Relaxed surfaces of CaPbTe2 (I41/amd)

Miller indices refer to the conventional cell with roughly a = 6.4 Å, c = 12.9 Å. A slab's termination, or an adsorbate's site, needn't be the most stable one. Unless it was free, the lattice is the bulk crystal's, which may come from another functional.

A (100) slab (8 Ca, 8 Pb and 16 Te atoms), relaxed in r2SCAN+rVV10:
32
Lattice="6.429 0 0 0 12.8788 0 0 0 24.6635" pbc="T T F"
Te 3.214 0.076 7.463
Te 0 3.144 7.463
Te 3.214 6.363 7.463
Te 0 9.735 7.463
Pb 0 6.48 7.614
Pb 3.214 9.619 7.614
Ca 3.214 3.229 7.721
Ca 0 12.87 7.721
Pb 0 3.225 10.57
Ca 3.214 6.445 10.615
Ca 0 9.654 10.615
Pb 3.214 12.874 10.57
Te 0 6.482 10.653
Te 3.214 9.617 10.653
Te 3.214 3.259 10.812
Te 0 12.839 10.812
Te 3.214 6.4 13.851
Te 0 9.699 13.851
Ca 0 0.005 14.049
Te 3.214 0.043 14.01
Te 0 3.177 14.01
Ca 3.214 3.214 14.049
Pb 0 6.434 14.093
Pb 3.214 9.664 14.093
Ca 3.214 6.43 16.942
Ca 0 9.668 16.942
Pb 3.214 0.04 17.049
Pb 0 3.179 17.049
Te 3.214 3.296 17.201
Te 0 6.515 17.201
Te 3.214 9.583 17.201
Te 0 12.802 17.201

A (001) slab (4 Ca, 4 Pb and 8 Te atoms), relaxed in r2SCAN+rVV10:
16
Lattice="6.429 0 0 0 6.429 0 0 0 24.7594" pbc="T T F"
Te 0 0 7.445
Te 3.214 3.214 7.533
Pb 3.214 0 7.705
Ca 0 3.214 7.672
Pb 0 0 10.626
Ca 3.214 3.214 10.682
Te 3.214 0 10.814
Te 0 3.214 10.756
Te 3.214 3.214 13.945
Te 0 0 14.003
Ca 3.214 0 14.078
Pb 0 3.214 14.134
Ca 0 0 17.088
Pb 3.214 3.214 17.055
Te 3.214 0 17.226
Te 0 3.214 17.314

A (101) slab (6 Ca, 6 Pb and 12 Te atoms), relaxed in r2SCAN+rVV10:
24
Lattice="6.429 0 0 -3.2145 7.1971 0 0 0 30.8383" pbc="T T F"
Te 3.214 1.533 7.538
Pb 0 1.594 7.693
Te 0 4.367 8.92
Ca 3.214 4.161 9.074
Ca 3.214 0.049 10.271
Te 3.214 7.149 10.282
Pb 0 2.932 11.748
Te 3.214 2.824 11.875
Te 0 5.818 13.24
Pb 3.214 5.776 13.312
Ca 3.214 1.435 14.744
Te 0 1.479 14.739
Te 3.214 4.311 16.099
Ca 0 4.355 16.095
Pb 0 0.013 17.527
Te 0 7.169 17.599
Te 0 2.966 18.963
Pb 3.214 2.857 19.09
Ca 0 5.74 20.568
Te 3.214 5.838 20.556
Ca 0 1.629 21.764
Te 3.214 1.422 21.919
Pb 3.214 4.195 23.146
Te 0 4.256 23.301

A (103) slab (6 Ca, 6 Pb and 12 Te atoms), relaxed in r2SCAN+rVV10:
24
Lattice="6.429 0 0 -3.2145 11.5958 0 0 0 26.623" pbc="T T F"
Te 0 5.305 7.604
Pb 3.214 5.321 7.771
Te 3.214 2.636 9.192
Ca 0 2.767 9.39
Ca 0 6.899 10.199
Te 3.214 7.219 10.161
Te 0 0.081 11.097
Pb 3.214 0.207 11.285
Pb 3.214 4.509 11.83
Te 0 4.41 12.032
Te 0 8.908 12.745
Ca 3.214 9.023 12.827
Ca 0 1.722 13.796
Te 3.214 1.837 13.878
Te 3.214 6.335 14.591
Pb 0 6.236 14.793
Pb 0 10.538 15.338
Te 3.214 10.664 15.526
Ca 3.214 3.846 16.424
Te 0 3.526 16.462
Ca 3.214 7.978 17.233
Te 0 8.11 17.431
Pb 0 5.424 18.852
Te 3.214 5.44 19.019
